Relaxed structures from a DFT study of the hcp Ru(0001) / CsCl-type RuSi(110) junction

They can include metastable forms and reference structures, such as a clean host or a free molecule. Learned potentials proposed many of the starting structures, and made any amorphous part.

The stack (115 Ru and 40 Si atoms), relaxed in r2SCAN under constraints:
155
Lattice="7.1459 0 0 2.4671 13.3676 0 0 0 32" pbc="T T F"
Ru 4.08 0.592 6.5
Ru 6.627 1.484 6.5
Ru 2.027 2.375 6.5
Ru 4.574 3.266 6.5
Ru 7.12 4.157 6.5
Ru 2.521 5.048 6.5
Ru 5.067 5.939 6.5
Ru 7.613 6.831 6.5
Ru 3.014 7.722 6.5
Ru 5.56 8.613 6.5
Ru 8.107 9.504 6.5
Ru 3.507 10.395 6.5
Ru 6.054 11.286 6.5
Ru 8.6 12.178 6.5
Ru 4.001 13.069 6.5
Ru 7.145 0.002 8.628
Ru 2.546 0.893 8.628
Ru 5.092 1.784 8.628
Ru 7.639 2.675 8.628
Ru 3.039 3.566 8.628
Ru 5.586 4.458 8.628
Ru 8.132 5.349 8.628
Ru 3.533 6.24 8.628
Ru 6.079 7.131 8.628
Ru 8.626 8.022 8.628
Ru 4.026 8.913 8.628
Ru 6.573 9.805 8.628
Ru 9.119 10.696 8.628
Ru 4.52 11.587 8.628
Ru 7.066 12.478 8.628
Ru 6.614 1.479 10.749
Ru 2.017 2.369 10.745
Ru 4.567 3.262 10.745
Ru 7.112 4.155 10.742
Ru 2.523 5.051 10.745
Ru 4.072 0.586 10.755
Ru 5.07 5.941 10.75
Ru 7.62 6.837 10.753
Ru 3.027 7.728 10.759
Ru 5.569 8.618 10.764
Ru 8.117 9.514 10.761
Ru 3.514 10.393 10.771
Ru 6.055 11.295 10.761
Ru 8.6 12.172 10.767
Ru 3.993 13.072 10.755
Ru 0.994 5.347 12.845
Ru 7.123 0.015 12.893
Ru 2.524 0.886 12.891
Ru 5.065 1.792 12.883
Ru 7.603 2.657 12.865
Ru 3.025 3.57 12.855
Ru 5.565 4.439 12.863
Ru 3.546 6.241 12.873
Ru 6.105 7.141 12.885
Ru 1.517 8.038 12.871
Ru 4.064 8.923 12.92
Ru 6.599 9.824 12.876
Ru 2.003 10.699 12.925
Ru 4.518 11.604 12.889
Ru 7.07 12.48 12.917
Ru 1.977 2.431 14.945
Ru 7.091 4.195 14.912
Ru 2.499 5.085 14.943
Ru 5.099 5.947 14.949
Ru 7.654 6.831 14.929
Ru 6.092 11.299 14.94
Ru 4.033 0.626 15.043
Ru 6.576 1.554 14.994
Ru 4.513 3.335 15.001
Ru 3.094 7.704 14.991
Ru 5.655 8.604 15.041
Ru 8.201 9.48 14.964
Ru 3.973 13.124 14.958
Ru 3.578 10.408 15.148
Ru 8.591 12.192 15.134
Si 2.519 1.22 17.051
Si 7.322 2.9 17.063
Si 4.929 4.594 17.128
Si 2.521 6.287 17.126
Si 7.261 7.963 17.099
Si 4.877 9.633 17.142
Si 7.323 12.936 17.122
Si 2.521 11.289 17.16
Ru 0.129 0.347 17.282
Ru 4.936 1.995 17.285
Ru 2.563 3.687 17.279
Ru 7.282 5.46 17.288
Ru 4.857 7.195 17.303
Ru 2.482 8.862 17.3
Ru 7.274 10.484 17.26
Ru 4.935 12.092 17.257
Si 3.727 2.916 19.248
Si 1.34 4.593 19.214
Si 6.085 6.275 19.23
Ru 3.669 0.401 19.299
Si 6.094 1.254 19.272
Ru 1.303 2.084 19.29
Ru 6.082 3.758 19.277
Ru 3.712 5.434 19.275
Ru 1.342 7.115 19.294
Si 3.692 7.948 19.276
Ru 6.117 8.794 19.305
Si 8.469 9.612 19.289
Ru 3.741 10.459 19.319
Si 6.116 11.284 19.283
Ru 8.505 12.104 19.314
Si 3.768 12.958 19.28
Ru 0.099 0.417 21.349
Si 2.491 1.26 21.318
Ru 4.878 2.088 21.341
Si 7.274 2.93 21.312
Ru 2.51 3.762 21.338
Si 4.9 4.597 21.309
Ru 7.281 5.432 21.338
Si 2.519 6.265 21.315
Ru 4.909 7.106 21.342
Si 7.293 7.935 21.323
Si 4.924 9.609 21.332
Si 2.55 11.284 21.337
Si 7.322 12.956 21.329
Ru 2.539 8.78 21.354
Ru 7.311 10.449 21.361
Ru 4.938 12.119 21.359
Ru 3.676 0.421 23.389
Si 6.063 1.256 23.389
Ru 1.305 2.092 23.389
Si 3.692 2.927 23.389
Ru 6.079 3.763 23.389
Si 1.32 4.598 23.389
Ru 3.708 5.433 23.389
Si 6.095 6.269 23.389
Ru 1.336 7.104 23.389
Si 3.724 7.94 23.389
Ru 6.111 8.775 23.389
Si 8.498 9.611 23.389
Ru 3.74 10.446 23.389
Si 6.127 11.282 23.389
Ru 8.514 12.117 23.389
Si 3.756 12.953 23.389
Ru 0.103 0.421 25.454
Si 2.49 1.256 25.454
Ru 4.877 2.092 25.454
Si 7.265 2.927 25.454
Ru 2.506 3.763 25.454
Si 4.893 4.598 25.454
Ru 7.281 5.433 25.454
Si 2.522 6.269 25.454
Ru 4.909 7.104 25.454
Si 7.297 7.94 25.454
Ru 2.538 8.775 25.454
Si 4.925 9.611 25.454
Ru 7.313 10.446 25.454
Si 2.554 11.282 25.454
Ru 4.941 12.117 25.454
Si 7.329 12.953 25.454

The stack (114 Ru and 40 Si atoms), relaxed in r2SCAN under constraints:
154
Lattice="7.1459 0 0 2.4671 13.3676 0 0 0 32" pbc="T T F"
Ru 4.08 0.592 6.5
Ru 6.627 1.484 6.5
Ru 2.027 2.375 6.5
Ru 4.574 3.266 6.5
Ru 7.12 4.157 6.5
Ru 2.521 5.048 6.5
Ru 5.067 5.939 6.5
Ru 7.613 6.831 6.5
Ru 3.014 7.722 6.5
Ru 5.56 8.613 6.5
Ru 8.107 9.504 6.5
Ru 3.507 10.395 6.5
Ru 6.054 11.286 6.5
Ru 8.6 12.178 6.5
Ru 4.001 13.069 6.5
Ru 7.145 0.002 8.628
Ru 2.546 0.893 8.628
Ru 5.092 1.784 8.628
Ru 7.639 2.675 8.628
Ru 3.039 3.566 8.628
Ru 5.586 4.458 8.628
Ru 8.132 5.349 8.628
Ru 3.533 6.24 8.628
Ru 6.079 7.131 8.628
Ru 8.626 8.022 8.628
Ru 4.026 8.913 8.628
Ru 6.573 9.805 8.628
Ru 9.119 10.696 8.628
Ru 4.52 11.587 8.628
Ru 7.066 12.478 8.628
Ru 4.062 0.585 10.745
Ru 6.616 1.471 10.744
Ru 2.018 2.365 10.741
Ru 4.562 3.265 10.734
Ru 7.125 4.158 10.736
Ru 2.526 5.052 10.75
Ru 5.076 5.943 10.751
Ru 7.635 6.84 10.762
Ru 3.034 7.733 10.772
Ru 5.568 8.624 10.764
Ru 8.115 9.508 10.782
Ru 3.51 10.398 10.774
Ru 6.046 11.278 10.762
Ru 8.589 12.172 10.76
Ru 3.991 13.053 10.753
Ru 5.052 1.766 12.845
Ru 7.62 2.673 12.838
Ru 5.598 4.444 12.831
Ru 2.51 0.893 12.874
Ru 3.011 3.542 12.864
Ru 1.006 5.345 12.864
Ru 3.568 6.241 12.881
Ru 6.123 7.135 12.857
Ru 1.536 8.032 12.925
Ru 4.051 8.971 12.907
Ru 6.586 9.81 12.932
Ru 2.013 10.707 12.905
Ru 4.486 11.56 12.91
Ru 7.022 12.488 12.873
Ru 9.583 13.34 12.891
Ru 6.558 1.536 14.928
Ru 4.542 3.294 14.901
Ru 7.102 4.176 14.926
Ru 5.125 5.921 14.913
Ru 8.489 12.256 14.947
Ru 4.03 0.633 14.965
Ru 1.937 2.4 14.989
Ru 2.593 5.068 14.954
Ru 7.684 6.812 14.972
Ru 3.121 7.698 15.041
Ru 5.732 8.544 14.957
Ru 3.92 13.094 15.032
Ru 8.167 9.498 15.094
Ru 6.034 11.285 15.078
Si 7.102 0.307 17.027
Si 4.749 1.992 17.053
Si 2.355 3.684 17.102
Si 7.093 5.384 17.107
Si 4.689 7.061 17.072
Si 2.323 8.752 17.1
Si 7.098 10.384 17.109
Si 4.746 11.999 17.065
Ru 4.704 9.541 17.214
Ru 2.375 11.209 17.209
Ru 2.369 1.086 17.268
Ru 7.133 2.783 17.258
Ru 4.702 4.564 17.266
Ru 2.285 6.293 17.289
Ru 7.095 7.949 17.272
Ru 7.143 12.81 17.254
Si 1.156 2.004 19.219
Si 5.912 3.685 19.188
Si 3.512 5.368 19.21
Si 5.877 8.72 19.213
Si 3.549 10.375 19.228
Si 8.368 12.031 19.203
Si 3.523 0.34 19.253
Ru 5.878 1.167 19.256
Ru 3.514 2.851 19.251
Ru 1.14 4.524 19.25
Ru 5.92 6.212 19.262
Si 8.271 7.041 19.263
Ru 3.54 7.881 19.287
Ru 8.321 9.552 19.282
Ru 5.933 11.192 19.275
Ru 3.575 12.862 19.276
Si 7.067 0.343 21.283
Ru 2.309 1.179 21.314
Si 4.705 2.015 21.28
Ru 7.084 2.848 21.307
Si 2.329 3.686 21.28
Ru 4.713 4.523 21.307
Si 7.095 5.356 21.284
Ru 2.339 6.192 21.317
Si 4.725 7.03 21.291
Ru 7.116 7.87 21.322
Si 2.354 8.705 21.298
Ru 4.744 9.539 21.327
Si 7.126 10.373 21.295
Ru 2.368 11.208 21.325
Si 4.755 12.04 21.294
Ru 7.142 12.872 21.315
Si 3.494 0.343 23.356
Ru 5.881 1.178 23.356
Si 1.123 2.014 23.356
Ru 3.51 2.849 23.356
Si 5.897 3.685 23.356
Ru 1.139 4.52 23.356
Si 3.526 5.356 23.356
Ru 5.913 6.191 23.356
Si 8.3 7.027 23.356
Ru 3.542 7.862 23.356
Si 5.929 8.698 23.356
Ru 8.316 9.533 23.356
Si 3.558 10.369 23.356
Ru 5.945 11.204 23.356
Si 8.332 12.04 23.356
Ru 3.574 12.875 23.356
Si 7.067 0.343 25.421
Ru 2.308 1.178 25.421
Si 4.696 2.014 25.421
Ru 7.083 2.849 25.421
Si 2.324 3.685 25.421
Ru 4.712 4.52 25.421
Si 7.099 5.356 25.421
Ru 2.34 6.191 25.421
Si 4.727 7.027 25.421
Ru 7.115 7.862 25.421
Si 2.356 8.698 25.421
Ru 4.743 9.533 25.421
Si 7.131 10.369 25.421
Ru 2.372 11.204 25.421
Si 4.759 12.04 25.421
Ru 7.147 12.875 25.421

The stack (114 Ru and 40 Si atoms), relaxed in r2SCAN under constraints:
154
Lattice="7.1459 0 0 2.4671 13.3676 0 0 0 32" pbc="T T F"
Ru 4.08 0.592 6.5
Ru 6.627 1.484 6.5
Ru 2.027 2.375 6.5
Ru 4.574 3.266 6.5
Ru 7.12 4.157 6.5
Ru 2.521 5.048 6.5
Ru 5.067 5.939 6.5
Ru 7.613 6.831 6.5
Ru 3.014 7.722 6.5
Ru 5.56 8.613 6.5
Ru 8.107 9.504 6.5
Ru 3.507 10.395 6.5
Ru 6.054 11.286 6.5
Ru 8.6 12.178 6.5
Ru 4.001 13.069 6.5
Ru 7.145 0.002 8.628
Ru 2.546 0.893 8.628
Ru 5.092 1.784 8.628
Ru 7.639 2.675 8.628
Ru 3.039 3.566 8.628
Ru 5.586 4.458 8.628
Ru 8.132 5.349 8.628
Ru 3.533 6.24 8.628
Ru 6.079 7.131 8.628
Ru 8.626 8.022 8.628
Ru 4.026 8.913 8.628
Ru 6.573 9.805 8.628
Ru 9.119 10.696 8.628
Ru 4.52 11.587 8.628
Ru 7.066 12.478 8.628
Ru 4.073 0.59 10.748
Ru 2.032 2.365 10.749
Ru 6.043 11.286 10.745
Ru 8.595 12.172 10.74
Ru 3.997 13.071 10.748
Ru 6.623 1.485 10.754
Ru 4.583 3.266 10.75
Ru 7.139 4.157 10.754
Ru 2.532 5.046 10.761
Ru 5.081 5.943 10.755
Ru 7.622 6.829 10.762
Ru 3.017 7.73 10.753
Ru 5.56 8.609 10.763
Ru 8.102 9.507 10.754
Ru 3.502 10.392 10.755
Ru 7.116 0.009 12.857
Ru 2.572 0.847 12.882
Ru 5.059 1.754 12.858
Ru 0.506 2.668 12.866
Ru 3.07 3.555 12.885
Ru 5.644 4.473 12.856
Ru 1.028 5.359 12.902
Ru 3.568 6.251 12.859
Ru 6.109 7.135 12.909
Ru 1.482 8.035 12.876
Ru 4.033 8.917 12.909
Ru 6.559 9.812 12.874
Ru 9.1 10.68 12.88
Ru 4.495 11.603 12.891
Ru 7.02 12.5 12.86
Ru 6.567 1.53 14.943
Ru 2.059 2.348 14.934
Ru 4.622 3.307 14.912
Ru 5.152 5.901 14.947
Ru 3.078 7.706 14.926
Ru 8.071 9.557 14.936
Ru 8.56 12.248 14.932
Ru 7.274 4.122 14.989
Ru 2.617 5.042 15.002
Ru 5.999 11.362 14.977
Ru 3.94 13.124 14.981
Ru 7.697 6.836 15.127
Ru 5.563 8.667 15.131
Ru 3.428 10.425 15.059
Si 6.796 12.769 16.827
Si 1.914 1.042 17.108
Si 6.661 2.728 17.097
Si 4.241 4.453 17.074
Si 1.881 6.092 17.116
Si 6.673 7.753 17.135
Si 4.328 9.413 17.12
Si 9.121 11.056 17.061
Ru 6.7 0.137 17.247
Ru 4.26 1.865 17.157
Ru 4.289 6.961 17.248
Ru 1.944 8.561 17.228
Ru 1.872 3.646 17.268
Ru 6.622 5.312 17.276
Ru 6.743 10.174 17.266
Ru 4.423 11.847 17.261
Si 5.47 1.024 19.166
Ru 0.716 1.883 19.231
Si 3.107 2.697 19.167
Ru 5.481 3.526 19.222
Si 7.848 4.39 19.236
Si 5.583 11.081 19.246
Si 3.195 12.734 19.226
Ru 3.089 0.216 19.26
Ru 3.133 5.233 19.271
Si 5.477 6.06 19.262
Ru 7.903 6.904 19.286
Si 3.127 7.73 19.257
Ru 5.523 8.556 19.297
Si 7.924 9.408 19.253
Ru 3.156 10.22 19.268
Ru 7.936 11.896 19.273
Ru 6.673 0.212 21.308
Si 1.917 1.042 21.271
Ru 4.299 1.883 21.304
Si 6.676 2.703 21.279
Ru 1.917 3.547 21.305
Si 4.299 4.374 21.288
Ru 6.689 5.211 21.304
Si 1.939 6.05 21.299
Ru 4.325 6.888 21.33
Si 6.71 7.728 21.307
Ru 1.956 8.564 21.326
Si 4.339 9.402 21.302
Ru 6.729 10.23 21.325
Si 9.112 11.078 21.284
Ru 4.36 11.899 21.311
Si 6.755 12.745 21.282
Ru 3.096 0.203 23.357
Si 5.484 1.039 23.357
Ru 0.725 1.874 23.357
Si 3.112 2.71 23.357
Ru 5.5 3.545 23.357
Si 7.887 4.381 23.357
Ru 3.128 5.216 23.357
Si 5.516 6.052 23.357
Ru 7.903 6.887 23.357
Si 3.144 7.723 23.357
Ru 5.532 8.558 23.357
Si 7.919 9.394 23.357
Ru 3.16 10.229 23.357
Si 5.547 11.064 23.357
Ru 7.935 11.9 23.357
Si 3.176 12.735 23.357
Ru 6.669 0.203 25.421
Si 1.911 1.039 25.421
Ru 4.298 1.874 25.421
Si 6.685 2.71 25.421
Ru 1.927 3.545 25.421
Si 4.314 4.381 25.421
Ru 6.701 5.216 25.421
Si 1.943 6.052 25.421
Ru 4.33 6.887 25.421
Si 6.717 7.723 25.421
Ru 1.959 8.558 25.421
Si 4.346 9.394 25.421
Ru 6.733 10.229 25.421
Si 9.12 11.064 25.421
Ru 4.362 11.9 25.421
Si 6.749 12.735 25.421

One of the parted halves (75 Ru atoms), relaxed in r2SCAN with the first 30 atoms held:
75
Lattice="7.1459 0 0 2.4671 13.3676 0 0 0 32" pbc="T T F"
Ru 4.08 0.592 6.5
Ru 6.627 1.484 6.5
Ru 2.027 2.375 6.5
Ru 4.574 3.266 6.5
Ru 7.12 4.157 6.5
Ru 2.521 5.048 6.5
Ru 5.067 5.939 6.5
Ru 7.613 6.831 6.5
Ru 3.014 7.722 6.5
Ru 5.56 8.613 6.5
Ru 8.107 9.504 6.5
Ru 3.507 10.395 6.5
Ru 6.054 11.286 6.5
Ru 8.6 12.178 6.5
Ru 4.001 13.069 6.5
Ru 7.145 0.002 8.628
Ru 2.546 0.893 8.628
Ru 5.092 1.784 8.628
Ru 7.639 2.675 8.628
Ru 3.039 3.566 8.628
Ru 5.586 4.458 8.628
Ru 8.132 5.349 8.628
Ru 3.533 6.24 8.628
Ru 6.079 7.131 8.628
Ru 8.626 8.022 8.628
Ru 4.026 8.913 8.628
Ru 6.573 9.805 8.628
Ru 9.119 10.696 8.628
Ru 4.52 11.587 8.628
Ru 7.066 12.478 8.628
Ru 4.082 0.592 10.757
Ru 6.629 1.483 10.757
Ru 2.029 2.375 10.757
Ru 4.576 3.266 10.756
Ru 7.122 4.157 10.756
Ru 2.523 5.048 10.756
Ru 5.069 5.939 10.757
Ru 7.616 6.83 10.756
Ru 3.016 7.721 10.757
Ru 5.563 8.613 10.757
Ru 8.109 9.504 10.757
Ru 3.51 10.395 10.756
Ru 6.056 11.286 10.757
Ru 8.602 12.177 10.757
Ru 4.003 13.068 10.756
Ru 0 0.001 12.903
Ru 2.546 0.892 12.902
Ru 5.093 1.784 12.902
Ru 0.493 2.674 12.902
Ru 3.04 3.566 12.903
Ru 5.586 4.457 12.903
Ru 0.987 5.348 12.902
Ru 3.533 6.239 12.902
Ru 6.08 7.13 12.902
Ru 1.48 8.022 12.902
Ru 4.027 8.913 12.903
Ru 6.573 9.804 12.903
Ru 1.974 10.695 12.902
Ru 4.52 11.586 12.902
Ru 7.066 12.477 12.902
Ru 4.083 0.59 14.948
Ru 6.628 1.482 14.948
Ru 2.028 2.372 14.948
Ru 4.576 3.262 14.947
Ru 7.123 4.154 14.947
Ru 2.523 5.046 14.948
Ru 5.069 5.937 14.948
Ru 7.615 6.828 14.948
Ru 3.016 7.719 14.948
Ru 5.563 8.61 14.948
Ru 8.11 9.501 14.948
Ru 3.51 10.393 14.948
Ru 6.055 11.283 14.948
Ru 8.602 12.174 14.948
Ru 4.004 13.065 14.948

One of the parted halves (40 Ru and 40 Si atoms), relaxed in r2SCAN with the first 32 atoms held:
80
Lattice="7.1459 0 0 2.4671 13.3676 0 0 0 32" pbc="T T F"
Ru 3.676 0.421 23.389
Si 6.063 1.256 23.389
Ru 1.305 2.092 23.389
Si 3.692 2.927 23.389
Ru 6.079 3.763 23.389
Si 1.32 4.598 23.389
Ru 3.708 5.433 23.389
Si 6.095 6.269 23.389
Ru 1.336 7.104 23.389
Si 3.724 7.94 23.389
Ru 6.111 8.775 23.389
Si 8.498 9.611 23.389
Ru 3.74 10.446 23.389
Si 6.127 11.282 23.389
Ru 8.514 12.117 23.389
Si 3.756 12.953 23.389
Ru 0.103 0.421 25.454
Si 2.49 1.256 25.454
Ru 4.877 2.092 25.454
Si 7.265 2.927 25.454
Ru 2.506 3.763 25.454
Si 4.893 4.598 25.454
Ru 7.281 5.433 25.454
Si 2.522 6.269 25.454
Ru 4.909 7.104 25.454
Si 7.297 7.94 25.454
Ru 2.538 8.775 25.454
Si 4.925 9.611 25.454
Ru 7.313 10.446 25.454
Si 2.554 11.282 25.454
Ru 4.941 12.117 25.454
Si 7.329 12.953 25.454
Si 2.491 1.254 17.151
Si 7.264 2.927 17.153
Si 4.891 4.6 17.151
Si 2.523 6.267 17.151
Si 7.295 7.942 17.152
Si 4.925 9.611 17.15
Si 2.555 11.28 17.153
Si 7.326 12.955 17.152
Ru 0.101 0.419 17.284
Ru 4.879 2.095 17.283
Ru 2.504 3.759 17.284
Ru 7.281 5.435 17.283
Ru 4.909 7.104 17.284
Ru 2.538 8.775 17.283
Ru 7.312 10.447 17.284
Ru 4.941 12.117 17.284
Si 6.063 1.256 19.215
Si 3.692 2.927 19.215
Si 1.32 4.598 19.214
Si 6.095 6.269 19.215
Si 3.723 7.94 19.214
Si 8.498 9.611 19.214
Si 6.126 11.282 19.214
Si 3.755 12.953 19.214
Ru 3.675 0.422 19.315
Ru 1.303 2.091 19.316
Ru 6.079 3.764 19.316
Ru 3.707 5.433 19.316
Ru 1.336 7.105 19.315
Ru 6.111 8.776 19.316
Ru 3.739 10.446 19.316
Ru 8.513 12.117 19.315
Ru 0.103 0.42 21.344
Si 2.49 1.256 21.327
Ru 4.878 2.092 21.344
Si 7.265 2.927 21.326
Ru 2.506 3.762 21.344
Si 4.894 4.598 21.327
Ru 7.281 5.434 21.344
Si 2.522 6.269 21.326
Ru 4.91 7.104 21.344
Si 7.297 7.94 21.326
Ru 2.538 8.775 21.344
Si 4.925 9.611 21.327
Ru 7.313 10.446 21.344
Si 2.554 11.282 21.326
Ru 4.941 12.117 21.344
Si 7.329 12.953 21.326
